Relaxed structures: Pnnm Pd2B(101) on R-3m Bi2Te3(0001)

4 cells of Pd2B(101) on 7 of Bi2Te3(0001), with [12-1] along [41-50]; the film is strained by +2.8% and −1.9% in the plane and −0.3% along its normal. The learned potential PET-MAD placed the film on the substrate, for up to three pairs of terminations. DFT then relaxed up to 6 Å on each side of the interface, with the rest of the substrate held and the rest of the film rigid, and the same atoms of each slab alone.

The interface (40 B, 42 Bi, 80 Pd and 63 Te atoms), relaxed in r2SCAN+rVV10:
225
Lattice="-2.1966 11.4138 0 -8.7864 -7.6092 0 0 0 56" pbc="T T F"
Te -8.779 -7.604 6.882
Te -6.583 -3.8 6.882
Te -8.779 0.005 6.882
Te -4.386 0.005 6.882
Te -6.583 3.81 6.882
Te -2.189 3.81 6.882
Te -4.386 7.614 6.882
Bi -8.78 -2.531 8.589
Bi -4.386 -2.531 8.589
Bi -6.583 1.273 8.589
Bi -2.19 1.273 8.589
Bi -8.78 5.078 8.589
Bi -4.386 5.078 8.589
Bi -2.19 8.882 8.589
Te -8.783 -5.069 10.653
Te -6.586 -1.264 10.653
Te -2.193 -1.264 10.653
Te -8.783 2.54 10.653
Te -4.39 2.54 10.653
Te -6.586 6.345 10.653
Te -2.193 6.345 10.653
Bi -6.59 -3.805 12.689
Bi -8.786 0 12.689
Bi -4.393 0 12.689
Bi 0 0 12.689
Bi -6.59 3.805 12.689
Bi -2.197 3.805 12.689
Bi -4.393 7.609 12.689
Te -8.786 -2.536 14.408
Te -4.393 -2.536 14.408
Te -6.59 1.268 14.408
Te -2.197 1.268 14.408
Te -8.786 5.073 14.408
Te -4.393 5.073 14.408
Te -2.197 8.877 14.408
Te -8.786 -5.073 17.421
Te -6.59 -1.268 17.421
Te -2.197 -1.268 17.421
Te -8.786 2.536 17.421
Te -4.393 2.536 17.421
Te -6.59 6.341 17.421
Te -2.197 6.341 17.421
Bi -6.59 -3.805 19.14
Bi -8.786 0 19.14
Bi -4.393 0 19.14
Bi 0 0 19.14
Bi -6.59 3.805 19.14
Bi -2.197 3.805 19.14
Bi -4.393 7.609 19.14
Te -8.786 -2.536 21.178
Te -4.393 -2.536 21.178
Te -6.59 1.268 21.178
Te -2.197 1.268 21.178
Te -8.786 5.073 21.178
Te -4.393 5.073 21.178
Te -2.197 8.877 21.178
Bi -8.786 -5.073 23.216
Bi -6.59 -1.268 23.216
Bi -2.197 -1.268 23.216
Bi -8.786 2.536 23.216
Bi -4.393 2.536 23.216
Bi -6.59 6.341 23.216
Bi -2.197 6.341 23.216
Te -6.59 -3.805 24.935
Te -8.786 0 24.935
Te -4.393 0 24.935
Te 0 0 24.935
Te -6.59 3.805 24.935
Te -2.197 3.805 24.935
Te -4.393 7.609 24.935
Te -8.786 -2.536 27.948
Te -4.393 -2.536 27.948
Te -6.59 1.268 27.948
Te -2.197 1.268 27.948
Te -8.786 5.073 27.948
Te -4.393 5.073 27.948
Te -2.197 8.877 27.948
Bi -8.786 -5.073 29.667
Bi -6.59 -1.268 29.667
Bi -2.197 -1.268 29.667
Bi -8.786 2.536 29.667
Bi -4.393 2.536 29.667
Bi -6.59 6.341 29.667
Bi -2.197 6.341 29.667
Te -6.608 -3.806 31.716
Te -8.811 -0.044 31.683
Te -4.413 -0.004 31.715
Te -10.933 3.781 31.747
Te -2.193 3.819 31.718
Te -4.389 7.607 31.684
Te -6.601 3.85 31.774
Bi -4.43 -2.578 33.722
Bi -6.62 1.193 33.673
Bi -2.103 1.255 33.723
Bi -8.853 -2.593 33.804
Bi -8.834 5.036 33.765
Bi -4.344 5.079 33.75
Bi -2.183 8.789 33.821
Te -4.405 2.49 35.327
Te -2.2 -1.287 35.413
Te -6.583 -1.279 35.468
Te -8.828 2.53 35.487
Te -6.537 6.348 35.543
Te -8.886 -5.071 35.632
Te -2.121 6.281 35.684
Pd -9.149 -1.413 37.806
Pd -1.87 3.521 37.754
Pd -8.03 6.179 37.809
Pd -5.253 7.314 37.812
Pd -6.296 -0.298 37.907
Pd -4.74 2.363 37.899
Pd -9.569 3.479 37.88
Pd -3.689 9.981 37.922
B -8.804 -3.405 38.384
B -4.951 -3.42 38.401
B -0.511 0.347 38.374
B -8.222 0.388 38.373
B -4.346 0.363 38.363
B -3.804 4.148 38.38
B -7.663 4.184 38.374
B -3.351 7.986 38.388
Pd -8.411 -5.439 38.97
Pd -6.886 -2.839 39.009
Pd -4.062 -1.631 39.03
Pd -10.179 0.962 38.999
Pd -2.437 1.018 39.006
Pd -7.311 2.176 39.011
Pd -5.745 4.796 39.01
Pd -2.957 5.977 38.97
Pd -9.379 -2.951 40.341
Pd -7.83 -0.279 40.343
Pd -4.957 0.854 40.339
Pd -3.406 3.523 40.336
Pd -8.27 4.678 40.324
Pd -2.314 11.13 40.341
Pd -6.738 7.329 40.36
Pd -3.872 8.444 40.368
B -8.005 -6.07 40.958
B -7.46 -2.288 40.974
B -3.616 -2.28 40.982
B -6.901 1.519 40.972
B -3.044 1.509 40.97
B -6.356 5.317 40.971
B -2.52 5.35 40.965
B -1.946 9.117 40.966
Pd -7.099 -4.289 41.622
Pd -5.556 -1.642 41.622
Pd -2.687 -0.491 41.609
Pd -8.836 2.165 41.619
Pd -1.147 2.159 41.624
Pd -5.989 3.316 41.61
Pd -4.453 5.957 41.623
Pd -1.591 7.117 41.614
Pd -8.047 -1.798 42.926
Pd -6.502 0.883 42.931
Pd -3.654 2.007 42.926
Pd -9.797 4.687 42.931
Pd -2.109 4.687 42.931
Pd -6.948 5.812 42.926
Pd -5.404 8.492 42.931
Pd -2.555 9.616 42.926
B -6.677 -4.931 43.572
B -9.972 -1.127 43.572
B -6.129 -1.127 43.571
B -2.284 -1.127 43.572
B -9.424 2.678 43.571
B -5.579 2.678 43.572
B -1.736 2.678 43.571
B -5.031 6.482 43.571
Pd -8.605 -4.262 44.215
Pd -5.756 -3.136 44.212
Pd -4.212 -0.457 44.215
Pd -9.051 0.668 44.212
Pd -1.363 0.668 44.212
Pd -7.506 3.348 44.215
Pd -4.658 4.473 44.212
Pd -3.113 7.152 44.215
Pd -9.558 -1.769 45.522
Pd -6.703 -0.623 45.517
Pd -5.165 2.036 45.522
Pd -9.998 3.182 45.517
Pd -2.31 3.182 45.517
Pd -8.46 5.84 45.522
Pd -5.605 6.986 45.517
Pd -4.067 9.645 45.522
B -9.194 -3.793 46.176
B -5.359 -3.781 46.175
B -8.654 0.023 46.175
B -4.801 0.012 46.176
B -0.966 0.023 46.175
B -8.096 3.817 46.176
B -4.261 3.828 46.175
B -3.702 7.621 46.176
Pd -8.784 -5.807 46.762
Pd -7.295 -3.086 46.76
Pd -4.391 -2.003 46.762
Pd -2.902 0.718 46.76
Pd -7.686 1.802 46.762
Pd -6.197 4.523 46.76
Pd -3.293 5.606 46.762
Pd -1.804 8.327 46.76
Pd -8.207 -0.631 48.133
Pd -5.383 0.541 48.136
Pd -3.813 3.174 48.133
Pd -8.678 4.346 48.136
Pd -0.99 4.346 48.136
Pd -7.108 6.978 48.133
Pd -4.285 8.15 48.136
Pd -2.715 10.783 48.133
B -8.424 -6.464 48.798
B -4.031 -2.659 48.798
B -7.891 -2.642 48.798
B -7.326 1.146 48.798
B -3.498 1.163 48.798
B -6.792 4.967 48.798
B -2.933 4.95 48.798
B -2.399 8.772 48.798
Pd -7.47 -4.659 49.145
Pd -5.968 -1.959 49.149
Pd -3.077 -0.854 49.145
Pd -9.262 1.846 49.149
Pd -1.574 1.846 49.149
Pd -6.371 2.951 49.145
Pd -4.869 5.65 49.149
Pd -1.978 6.755 49.145

The strained slab of Pnnm Pd2B(101) alone (40 B and 80 Pd atoms), relaxed in r2SCAN+rVV10:
120
Lattice="-2.1966 11.4138 0 -8.7864 -7.6092 0 0 0 25.6" pbc="T T F"
Pd -9.166 -1.421 7.209
Pd -6.277 -0.316 7.205
Pd -4.773 2.384 7.209
Pd -9.572 3.489 7.205
Pd -1.884 3.489 7.205
Pd -8.068 6.189 7.209
Pd -5.179 7.293 7.205
Pd -3.675 9.993 7.209
B -8.74 -3.417 7.549
B -4.347 0.387 7.549
B -7.642 4.192 7.549
B -3.249 7.996 7.549
B -4.9 -3.417 7.559
B -8.195 0.388 7.559
B -0.507 0.388 7.559
B -3.802 4.192 7.559
Pd -8.418 -5.431 8.228
Pd -6.846 -2.805 8.225
Pd -4.024 -1.626 8.228
Pd -10.141 1 8.225
Pd -2.453 1 8.225
Pd -7.319 2.178 8.228
Pd -5.748 4.804 8.225
Pd -2.926 5.983 8.228
Pd -9.338 -2.983 9.585
Pd -7.831 -0.272 9.583
Pd -4.944 0.822 9.585
Pd -3.438 3.532 9.583
Pd -8.239 4.626 9.585
Pd -6.733 7.337 9.583
Pd -3.846 8.431 9.585
Pd -2.339 11.142 9.583
B -7.982 -6.086 10.191
B -7.431 -2.292 10.192
B -3.588 -2.281 10.191
B -6.883 1.524 10.191
B -3.038 1.513 10.192
B -6.333 5.317 10.192
B -2.49 5.328 10.191
B -1.94 9.122 10.192
Pd -7.07 -4.303 10.842
Pd -2.677 -0.498 10.842
Pd -5.972 3.307 10.842
Pd -1.579 7.111 10.842
Pd -5.536 -1.648 10.85
Pd -8.831 2.157 10.85
Pd -1.143 2.157 10.85
Pd -4.438 5.961 10.85
Pd -8.036 -1.808 12.154
Pd -6.491 0.872 12.158
Pd -3.643 1.997 12.154
Pd -9.786 4.677 12.158
Pd -2.098 4.677 12.158
Pd -6.938 5.801 12.154
Pd -5.393 8.481 12.158
Pd -2.544 9.606 12.154
B -6.666 -4.942 12.799
B -9.961 -1.137 12.799
B -6.118 -1.137 12.798
B -2.273 -1.137 12.799
B -9.413 2.667 12.798
B -5.568 2.668 12.799
B -1.725 2.667 12.798
B -5.02 6.472 12.798
Pd -8.594 -4.272 13.443
Pd -5.745 -3.147 13.439
Pd -4.201 -0.467 13.443
Pd -9.04 0.658 13.439
Pd -1.352 0.658 13.439
Pd -7.496 3.337 13.443
Pd -4.647 4.462 13.439
Pd -3.102 7.142 13.443
Pd -9.547 -1.779 14.75
Pd -6.693 -0.633 14.745
Pd -5.154 2.025 14.75
Pd -9.987 3.171 14.745
Pd -2.299 3.171 14.745
Pd -8.449 5.83 14.75
Pd -5.594 6.976 14.745
Pd -4.056 9.634 14.75
B -9.183 -3.803 15.404
B -5.348 -3.792 15.403
B -8.643 0.013 15.403
B -4.79 0.002 15.404
B -0.955 0.013 15.403
B -8.085 3.806 15.404
B -4.25 3.817 15.403
B -3.692 7.611 15.404
Pd -8.774 -5.818 15.989
Pd -7.284 -3.097 15.988
Pd -4.38 -2.013 15.989
Pd -2.891 0.708 15.988
Pd -7.675 1.791 15.989
Pd -6.186 4.512 15.988
Pd -3.282 5.596 15.989
Pd -1.793 8.317 15.988
Pd -8.196 -0.641 17.36
Pd -5.372 0.531 17.363
Pd -3.803 3.163 17.36
Pd -8.667 4.335 17.363
Pd -0.979 4.335 17.363
Pd -7.097 6.968 17.36
Pd -4.274 8.14 17.363
Pd -2.704 10.773 17.36
B -8.413 -6.474 18.025
B -7.88 -2.652 18.025
B -4.02 -2.669 18.025
B -7.315 1.135 18.025
B -3.487 1.152 18.025
B -2.922 4.94 18.025
B -6.782 4.957 18.025
B -2.388 8.761 18.025
Pd -7.459 -4.669 18.372
Pd -5.957 -1.969 18.376
Pd -3.066 -0.865 18.372
Pd -9.252 1.835 18.376
Pd -1.563 1.835 18.376
Pd -6.361 2.94 18.372
Pd -4.858 5.64 18.376
Pd -1.967 6.745 18.372
